Relaxed structures from a DFT study of the Rh vacancy at the 1/2⟨110⟩ 60° dislocation in Rh (Fm-3m)

They can include metastable forms and reference structures, such as a clean host or a free molecule. Learned potentials proposed many of the starting structures, and made any amorphous part.

The defect in the dipole's cell (Rh629), relaxed in PBEsol with the first 420 atoms held:
629
Lattice="40.6923 0 -0.6684 1.2043 26.2167 0.6924 0 0 8.0214" pbc="T T T"
Rh 19.523 1.009 -0.283
Rh 24.29 0.858 -0.246
Rh 25.884 3.016 -0.175
Rh 21.156 3.115 -0.21
Rh 22.783 5.244 -0.15
Rh 38.204 7.618 -0.202
Rh 30.61 3.037 -0.112
Rh 35.337 3.162 -0.056
Rh 27.461 5.187 -0.125
Rh 32.133 5.243 -0.098
Rh 36.815 5.379 -0.078
Rh 24.398 7.395 -0.107
Rh 29.011 7.377 -0.102
Rh 19.806 7.525 -0.113
Rh 33.62 7.463 -0.122
Rh 25.966 9.565 -0.075
Rh 21.406 9.667 -0.066
Rh 40.088 3.338 0.003
Rh 22.964 11.813 -0.026
Rh 23.121 18.385 0.141
Rh 2.021 7.829 0.24
Rh 22.22 22.829 0.285
Rh 23.88 24.935 0.37
Rh 0.868 5.543 0.703
Rh 2.701 1.299 0.774
Rh 7.524 1.367 0.937
Rh 4.237 3.482 0.891
Rh 17.13 1.117 1.041
Rh 12.33 1.321 1.006
Rh 9.119 3.534 1.036
Rh 40.47 7.722 1.049
Rh 21.91 0.917 1.071
Rh 23.523 3.05 1.142
Rh 18.78 3.206 1.115
Rh 13.991 3.427 1.091
Rh 5.761 5.64 1.101
Rh 28.246 3.013 1.191
Rh 25.124 5.201 1.198
Rh 29.797 5.202 1.227
Rh 20.435 5.313 1.179
Rh 34.471 5.305 1.249
Rh 15.682 5.508 1.171
Rh 10.679 5.668 1.161
Rh 22.096 7.448 1.227
Rh 26.704 7.371 1.234
Rh 31.317 7.41 1.23
Rh 35.918 7.533 1.186
Rh 17.535 7.624 1.223
Rh 13.092 7.872 1.235
Rh 32.972 3.09 1.255
Rh 37.709 3.246 1.306
Rh 39.172 5.462 1.281
Rh 8.712 7.89 1.279
Rh 23.683 9.601 1.267
Rh 19.139 9.757 1.275
Rh 14.644 9.988 1.295
Rh 10.167 10.113 1.344
Rh 25.233 11.763 1.299
Rh 20.701 11.896 1.32
Rh 16.198 12.118 1.341
Rh 4.257 7.856 1.431
Rh 5.706 10.07 1.444
Rh 7.198 12.293 1.428
Rh 11.697 12.292 1.371
Rh 22.263 14.033 1.359
Rh 17.765 14.255 1.383
Rh 13.247 14.443 1.402
Rh 8.709 14.504 1.432
Rh 19.325 16.389 1.43
Rh 14.805 16.59 1.442
Rh 2.382 25.305 1.436
Rh 2.685 12.212 1.54
Rh 4.172 14.444 1.496
Rh 5.676 16.668 1.478
Rh 10.244 16.691 1.451
Rh 20.916 18.511 1.486
Rh 16.405 18.732 1.489
Rh 7.199 18.879 1.478
Rh 11.812 18.861 1.483
Rh 22.987 20.644 1.546
Rh 18.137 20.854 1.539
Rh 4.077 21.012 1.474
Rh 13.427 21.012 1.526
Rh 8.749 21.069 1.501
Rh 5.6 23.218 1.488
Rh 7.151 25.407 1.544
Rh 1.209 9.975 1.613
Rh 19.818 22.943 1.608
Rh 15.054 23.141 1.586
Rh 10.326 23.24 1.551
Rh 11.919 25.398 1.622
Rh 21.478 25.03 1.687
Rh 16.687 25.248 1.658
Rh 0.304 1.219 2.051
Rh 1.797 3.434 2.077
Rh 5.11 1.342 2.204
Rh 9.931 1.367 2.315
Rh 6.673 3.512 2.323
Rh 3.327 5.594 2.303
Rh 24.29 0.858 2.428
Rh 19.523 1.009 2.391
Rh 14.732 1.227 2.363
Rh 16.392 3.313 2.441
Rh 11.568 3.517 2.406
Rh 25.884 3.016 2.499
Rh 21.156 3.115 2.464
Rh 22.783 5.244 2.524
Rh 27.461 5.187 2.549
Rh 18.073 5.403 2.511
Rh 13.223 5.612 2.504
Rh 8.193 5.663 2.482
Rh 38.204 7.618 2.472
Rh 30.61 3.037 2.562
Rh 35.337 3.162 2.617
Rh 32.133 5.243 2.576
Rh 36.815 5.379 2.596
Rh 24.398 7.395 2.567
Rh 29.011 7.377 2.572
Rh 19.806 7.525 2.561
Rh 33.62 7.463 2.552
Rh 15.296 7.746 2.563
Rh 10.905 7.923 2.589
Rh 25.966 9.565 2.599
Rh 21.406 9.667 2.608
Rh 16.886 9.868 2.619
Rh 22.964 11.813 2.648
Rh 40.088 3.338 2.677
Rh 6.492 7.859 2.666
Rh 7.936 10.096 2.723
Rh 12.404 10.082 2.652
Rh 18.446 12.002 2.666
Rh 13.949 12.223 2.691
Rh 9.446 12.31 2.731
Rh 20.013 14.139 2.709
Rh 15.511 14.36 2.73
Rh 4.946 12.263 2.812
Rh 6.442 14.485 2.795
Rh 10.978 14.492 2.751
Rh 21.568 16.268 2.755
Rh 17.072 16.499 2.775
Rh 7.96 16.694 2.798
Rh 12.528 16.655 2.783
Rh 23.121 18.385 2.815
Rh 18.676 18.633 2.826
Rh 4.893 18.845 2.82
Rh 14.114 18.809 2.823
Rh 9.506 18.885 2.816
Rh 6.413 21.054 2.822
Rh 3.238 23.165 2.794
Rh 4.764 25.371 2.82
Rh 2.021 7.829 2.913
Rh 3.464 10.04 2.855
Rh 20.527 20.749 2.879
Rh 15.775 20.943 2.871
Rh 11.086 21.055 2.852
Rh 17.43 23.051 2.935
Rh 7.963 23.243 2.859
Rh 12.687 23.206 2.908
Rh 9.538 25.418 2.928
Rh 22.22 22.829 2.959
Rh 23.88 24.935 3.044
Rh 19.08 25.14 3.009
Rh 14.3 25.339 2.979
Rh 2.701 1.299 3.447
Rh 0.868 5.543 3.376
Rh 7.524 1.367 3.611
Rh 4.237 3.482 3.565
Rh 21.91 0.917 3.744
Rh 17.13 1.117 3.714
Rh 12.33 1.321 3.679
Rh 9.119 3.534 3.71
Rh 40.47 7.722 3.722
Rh 23.523 3.05 3.816
Rh 18.78 3.206 3.788
Rh 13.991 3.427 3.765
Rh 15.682 5.508 3.845
Rh 5.761 5.64 3.775
Rh 10.679 5.668 3.835
Rh 28.247 3.013 3.864
Rh 32.972 3.09 3.929
Rh 25.124 5.201 3.871
Rh 29.797 5.202 3.901
Rh 20.435 5.313 3.852
Rh 34.471 5.305 3.923
Rh 22.096 7.448 3.901
Rh 26.704 7.371 3.908
Rh 31.317 7.41 3.904
Rh 35.918 7.533 3.86
Rh 17.535 7.624 3.897
Rh 13.092 7.872 3.909
Rh 23.683 9.601 3.941
Rh 19.139 9.757 3.949
Rh 37.709 3.246 3.98
Rh 39.172 5.462 3.955
Rh 8.712 7.89 3.953
Rh 14.644 9.988 3.969
Rh 10.167 10.113 4.018
Rh 25.233 11.763 3.972
Rh 20.7 11.896 3.994
Rh 16.198 12.118 4.015
Rh 11.697 12.292 4.044
Rh 22.263 14.033 4.033
Rh 4.257 7.856 4.105
Rh 5.706 10.07 4.117
Rh 7.198 12.293 4.102
Rh 17.765 14.255 4.057
Rh 13.247 14.443 4.076
Rh 8.709 14.504 4.106
Rh 19.325 16.389 4.104
Rh 14.805 16.59 4.116
Rh 10.244 16.691 4.125
Rh 4.077 21.012 4.148
Rh 2.382 25.305 4.11
Rh 2.685 12.212 4.213
Rh 4.172 14.444 4.17
Rh 5.676 16.668 4.152
Rh 20.916 18.511 4.16
Rh 16.405 18.732 4.162
Rh 7.199 18.879 4.152
Rh 11.812 18.861 4.156
Rh 22.987 20.644 4.22
Rh 18.137 20.854 4.213
Rh 13.427 21.012 4.2
Rh 8.749 21.069 4.175
Rh 5.6 23.218 4.161
Rh 10.326 23.24 4.225
Rh 7.151 25.407 4.217
Rh 1.209 9.975 4.286
Rh 19.818 22.943 4.282
Rh 15.054 23.141 4.26
Rh 16.687 25.248 4.332
Rh 11.919 25.398 4.295
Rh 21.478 25.03 4.36
Rh 0.304 1.219 4.725
Rh 1.797 3.434 4.751
Rh 5.11 1.342 4.877
Rh 14.732 1.227 5.036
Rh 9.931 1.367 4.989
Rh 6.672 3.512 4.996
Rh 3.327 5.594 4.977
Rh 24.29 0.858 5.102
Rh 19.523 1.009 5.065
Rh 21.156 3.115 5.138
Rh 16.392 3.313 5.115
Rh 11.568 3.517 5.079
Rh 38.204 7.618 5.146
Rh 25.884 3.016 5.173
Rh 30.61 3.037 5.236
Rh 22.783 5.244 5.198
Rh 27.461 5.187 5.223
Rh 32.133 5.243 5.25
Rh 18.073 5.403 5.184
Rh 13.223 5.612 5.177
Rh 8.193 5.663 5.156
Rh 24.398 7.395 5.241
Rh 29.011 7.377 5.246
Rh 19.806 7.525 5.234
Rh 33.62 7.463 5.226
Rh 15.296 7.746 5.237
Rh 35.337 3.162 5.291
Rh 40.088 3.338 5.35
Rh 36.815 5.379 5.27
Rh 6.492 7.859 5.34
Rh 10.905 7.923 5.263
Rh 25.966 9.565 5.272
Rh 21.406 9.667 5.282
Rh 16.886 9.868 5.293
Rh 12.404 10.082 5.325
Rh 22.964 11.813 5.321
Rh 18.446 12.002 5.34
Rh 7.936 10.096 5.397
Rh 13.949 12.223 5.365
Rh 9.446 12.31 5.404
Rh 20.013 14.139 5.382
Rh 15.511 14.36 5.403
Rh 10.978 14.492 5.425
Rh 21.568 16.268 5.429
Rh 17.072 16.499 5.448
Rh 3.464 10.04 5.529
Rh 4.946 12.263 5.486
Rh 6.442 14.485 5.469
Rh 7.96 16.694 5.472
Rh 12.528 16.655 5.456
Rh 23.121 18.385 5.488
Rh 18.676 18.633 5.5
Rh 4.893 18.845 5.494
Rh 14.114 18.809 5.497
Rh 9.506 18.885 5.49
Rh 15.775 20.943 5.544
Rh 6.413 21.054 5.496
Rh 11.086 21.055 5.526
Rh 3.238 23.165 5.468
Rh 7.963 23.243 5.533
Rh 4.764 25.371 5.494
Rh 2.021 7.829 5.587
Rh 20.527 20.749 5.552
Rh 22.22 22.829 5.633
Rh 17.43 23.051 5.608
Rh 12.687 23.206 5.582
Rh 9.538 25.418 5.602
Rh 23.88 24.935 5.718
Rh 19.08 25.14 5.682
Rh 14.3 25.339 5.653
Rh 0.868 5.543 6.05
Rh 2.701 1.299 6.121
Rh 4.237 3.482 6.239
Rh 7.524 1.367 6.284
Rh 21.91 0.917 6.418
Rh 17.13 1.117 6.388
Rh 12.33 1.321 6.353
Rh 13.991 3.427 6.438
Rh 9.119 3.534 6.383
Rh 5.761 5.64 6.449
Rh 40.47 7.722 6.396
Rh 23.523 3.05 6.489
Rh 28.247 3.013 6.538
Rh 18.78 3.206 6.462
Rh 25.124 5.201 6.545
Rh 20.435 5.313 6.526
Rh 15.682 5.508 6.518
Rh 10.679 5.668 6.509
Rh 35.918 7.533 6.533
Rh 32.972 3.09 6.603
Rh 29.797 5.202 6.575
Rh 34.471 5.305 6.596
Rh 39.172 5.462 6.629
Rh 22.096 7.448 6.574
Rh 26.704 7.371 6.581
Rh 31.317 7.41 6.577
Rh 17.535 7.624 6.571
Rh 8.712 7.89 6.627
Rh 13.092 7.872 6.583
Rh 23.683 9.601 6.614
Rh 19.139 9.757 6.622
Rh 14.644 9.988 6.643
Rh 25.233 11.763 6.646
Rh 37.709 3.246 6.654
Rh 10.167 10.113 6.691
Rh 20.701 11.896 6.667
Rh 16.198 12.118 6.689
Rh 11.697 12.292 6.718
Rh 22.263 14.033 6.706
Rh 17.765 14.255 6.731
Rh 4.257 7.856 6.778
Rh 5.706 10.071 6.791
Rh 7.198 12.293 6.775
Rh 4.172 14.444 6.843
Rh 13.247 14.443 6.75
Rh 8.709 14.504 6.78
Rh 19.325 16.389 6.778
Rh 14.805 16.59 6.79
Rh 5.676 16.668 6.826
Rh 10.244 16.691 6.799
Rh 20.916 18.511 6.834
Rh 16.405 18.732 6.836
Rh 7.199 18.879 6.826
Rh 11.812 18.861 6.83
Rh 4.077 21.012 6.821
Rh 8.749 21.069 6.848
Rh 5.6 23.218 6.835
Rh 2.382 25.305 6.784
Rh 2.685 12.212 6.887
Rh 22.987 20.644 6.893
Rh 18.137 20.854 6.886
Rh 13.427 21.012 6.874
Rh 15.054 23.141 6.934
Rh 10.326 23.24 6.898
Rh 7.151 25.407 6.891
Rh 1.209 9.975 6.96
Rh 19.818 22.943 6.956
Rh 21.478 25.03 7.035
Rh 16.687 25.248 7.006
Rh 11.919 25.398 6.969
Rh 0.304 1.219 7.398
Rh 1.797 3.434 7.424
Rh 5.11 1.342 7.551
Rh 14.732 1.227 7.71
Rh 9.931 1.367 7.662
Rh 6.672 3.512 7.67
Rh 3.327 5.594 7.651
Rh 16.392 3.313 7.788
Rh 11.568 3.517 7.753
Rh 8.193 5.663 7.829
Rh 18.073 5.403 7.858
Rh 13.223 5.612 7.851
Rh 15.296 7.746 7.911
Rh 10.905 7.924 7.936
Rh 6.492 7.859 8.014
Rh 16.886 9.868 7.967
Rh 12.404 10.082 7.999
Rh 18.446 12.002 8.014
Rh 13.949 12.223 8.038
Rh 7.936 10.096 8.07
Rh 9.446 12.31 8.078
Rh 20.013 14.139 8.057
Rh 15.511 14.36 8.078
Rh 6.442 14.485 8.143
Rh 10.978 14.492 8.1
Rh 21.568 16.268 8.102
Rh 17.072 16.499 8.123
Rh 7.96 16.694 8.146
Rh 12.528 16.655 8.131
Rh 3.238 23.165 8.142
Rh 3.464 10.04 8.202
Rh 4.946 12.263 8.16
Rh 18.676 18.633 8.174
Rh 4.893 18.845 8.168
Rh 14.114 18.809 8.171
Rh 9.506 18.885 8.164
Rh 20.527 20.749 8.227
Rh 15.775 20.943 8.219
Rh 6.413 21.054 8.171
Rh 11.086 21.055 8.2
Rh 7.963 23.243 8.207
Rh 4.764 25.371 8.168
Rh 17.43 23.051 8.283
Rh 12.687 23.206 8.256
Rh 14.3 25.339 8.327
Rh 9.538 25.418 8.276
Rh 19.08 25.14 8.357
Rh 39.639 9.879 -0.3
Rh 29.059 0.847 -0.173
Rh 35.098 9.7 -0.169
Rh 36.579 11.95 -0.23
Rh 33.826 0.945 -0.065
Rh 30.535 9.59 -0.099
Rh 27.506 11.756 -0.052
Rh 32.04 11.815 -0.113
Rh 33.53 14.053 -0.147
Rh 38.595 1.118 0.005
Rh 24.517 13.966 0.008
Rh 29.023 13.972 -0.042
Rh 26.053 16.145 0.042
Rh 30.533 16.207 -0.039
Rh 27.514 18.365 0.112
Rh 32.086 18.434 0.062
Rh 25.526 20.589 0.218
Rh 30.463 20.61 0.278
Rh 27.088 22.72 0.341
Rh 28.684 24.888 0.435
Rh 31.975 22.763 0.474
Rh 33.509 24.945 0.595
Rh 35.305 20.622 0.664
Rh 36.784 22.886 0.692
Rh 38.28 25.111 0.696
Rh 40.077 20.874 0.777
Rh 41.562 23.091 0.761
Rh 40.324 14.307 0.938
Rh 38.69 18.636 0.891
Rh 38.844 12.045 1.03
Rh 37.256 16.383 1.002
Rh 26.672 0.838 1.119
Rh 37.373 9.782 1.111
Rh 35.791 14.123 1.1
Rh 31.446 0.881 1.224
Rh 32.818 9.635 1.21
Rh 34.31 11.876 1.174
Rh 31.276 14.007 1.25
Rh 32.779 16.249 1.227
Rh 36.207 1.027 1.308
Rh 28.252 9.565 1.253
Rh 29.776 11.783 1.261
Rh 26.77 13.949 1.326
Rh 28.288 16.165 1.342
Rh 23.812 16.175 1.402
Rh 29.74 18.402 1.412
Rh 1.108 16.557 1.541
Rh 25.314 18.334 1.469
Rh 2.586 18.792 1.492
Rh 28.018 20.591 1.573
Rh 24.64 22.739 1.644
Rh 32.89 20.595 1.701
Rh 29.534 22.743 1.721
Rh 26.279 24.888 1.734
Rh 31.1 24.909 1.837
Rh 34.397 22.788 1.954
Rh 35.896 25.022 1.992
Rh 37.7 20.775 2.082
Rh 39.183 23.001 2.067
Rh 40.684 25.218 2.066
Rh 36.308 18.533 2.226
Rh 40.978 18.723 2.183
Rh 41.111 12.137 2.286
Rh 38.057 14.215 2.35
Rh 39.524 16.476 2.263
Rh 39.639 9.878 2.374
Rh 36.579 11.95 2.444
Rh 34.991 16.286 2.43
Rh 29.059 0.847 2.501
Rh 35.098 9.7 2.505
Rh 33.529 14.042 2.524
Rh 33.826 0.945 2.609
Rh 30.534 9.589 2.574
Rh 27.504 11.753 2.62
Rh 32.039 11.81 2.562
Rh 29.02 13.968 2.632
Rh 30.518 16.191 2.626
Rh 38.597 1.121 2.678
Rh 24.517 13.966 2.682
Rh 26.052 16.145 2.716
Rh 31.96 18.404 2.687
Rh 3.391 16.621 2.84
Rh 27.511 18.365 2.789
Rh 1.736 20.95 2.797
Rh 1.9 14.385 2.882
Rh 25.524 20.589 2.892
Rh 30.432 20.612 2.945
Rh 27.087 22.72 3.014
Rh 31.962 22.76 3.138
Rh 28.684 24.888 3.109
Rh 35.328 20.688 3.326
Rh 33.508 24.943 3.266
Rh 40.075 20.875 3.445
Rh 36.804 22.906 3.368
Rh 41.562 23.091 3.433
Rh 38.296 25.124 3.369
Rh 38.654 18.641 3.536
Rh 40.324 14.306 3.611
Rh 38.845 12.043 3.704
Rh 37.252 16.385 3.666
Rh 26.673 0.837 3.793
Rh 37.372 9.786 3.787
Rh 34.307 11.868 3.848
Rh 35.791 14.124 3.773
Rh 34.183 18.411 3.797
Rh 31.447 0.878 3.898
Rh 28.251 9.563 3.927
Rh 32.817 9.634 3.884
Rh 29.77 11.772 3.935
Rh 31.271 13.995 3.924
Rh 32.757 16.218 3.887
Rh 36.208 1.029 3.982
Rh 26.77 13.947 3.999
Rh 28.286 16.161 4.017
Rh 23.814 16.176 4.077
Rh 25.32 18.334 4.146
Rh 29.732 18.402 4.087
Rh 1.109 16.557 4.215
Rh 2.585 18.792 4.166
Rh 28.003 20.593 4.25
Rh 24.64 22.74 4.318
Rh 32.857 20.646 4.379
Rh 29.528 22.742 4.397
Rh 26.279 24.888 4.408
Rh 31.098 24.904 4.506
Rh 34.402 22.803 4.632
Rh 39.19 23.006 4.741
Rh 35.898 25.026 4.665
Rh 40.689 25.221 4.741
Rh 40.953 18.722 4.847
Rh 37.728 20.789 4.761
Rh 39.525 16.473 4.931
Rh 39.639 9.878 5.048
Rh 41.111 12.137 4.96
Rh 38.06 14.214 5.021
Rh 36.428 18.533 4.963
Rh 36.573 11.97 5.119
Rh 35.004 16.291 5.12
Rh 29.061 0.844 5.176
Rh 30.534 9.588 5.248
Rh 35.099 9.702 5.179
Rh 32.039 11.813 5.235
Rh 33.53 14.046 5.199
Rh 33.827 0.946 5.283
Rh 27.503 11.754 5.295
Rh 29.021 13.968 5.307
Rh 30.522 16.194 5.303
Rh 38.598 1.122 5.353
Rh 24.518 13.967 5.356
Rh 26.057 16.147 5.392
Rh 31.97 18.419 5.354
Rh 3.391 16.622 5.514
Rh 27.535 18.362 5.472
Rh 1.732 20.948 5.469
Rh 1.901 14.385 5.555
Rh 25.524 20.59 5.567
Rh 30.434 20.614 5.618
Rh 27.087 22.72 5.689
Rh 31.963 22.765 5.815
Rh 28.685 24.886 5.784
Rh 33.504 24.948 5.941
Rh 35.352 20.704 6.01
Rh 36.809 22.911 6.043
Rh 38.297 25.127 6.043
Rh 40.085 20.877 6.123
Rh 41.563 23.092 6.108
Rh 38.691 18.637 6.234
Rh 40.324 14.307 6.286
Rh 37.263 16.375 6.337
Rh 38.844 12.046 6.377
Rh 26.673 0.837 6.467
Rh 37.372 9.784 6.457
Rh 34.308 11.873 6.523
Rh 35.79 14.131 6.453
Rh 34.217 18.429 6.517
Rh 31.447 0.88 6.573
Rh 28.251 9.564 6.601
Rh 32.817 9.635 6.558
Rh 29.771 11.775 6.608
Rh 31.273 14.001 6.599
Rh 32.764 16.236 6.579
Rh 36.209 1.029 6.656
Rh 26.771 13.949 6.674
Rh 23.813 16.176 6.75
Rh 28.292 16.164 6.694
Rh 25.316 18.334 6.817
Rh 29.768 18.409 6.787
Rh 2.58 18.792 6.837
Rh 1.108 16.557 6.887
Rh 28.014 20.593 6.924
Rh 24.64 22.739 6.992
Rh 32.879 20.646 7.056
Rh 29.537 22.74 7.074
Rh 26.278 24.888 7.082
Rh 31.1 24.906 7.187
Rh 34.402 22.803 7.308
Rh 35.897 25.025 7.339
Rh 37.724 20.785 7.437
Rh 39.19 23.005 7.416
Rh 40.686 25.219 7.415
Rh 40.979 18.723 7.53
Rh 41.111 12.138 7.633
Rh 39.526 16.475 7.609
Rh 36.448 18.512 7.64
Rh 38.058 14.214 7.697
Rh 34.999 16.317 7.817
Rh 1.737 20.951 8.145
Rh 1.901 14.386 8.229
Rh 3.39 16.621 8.187
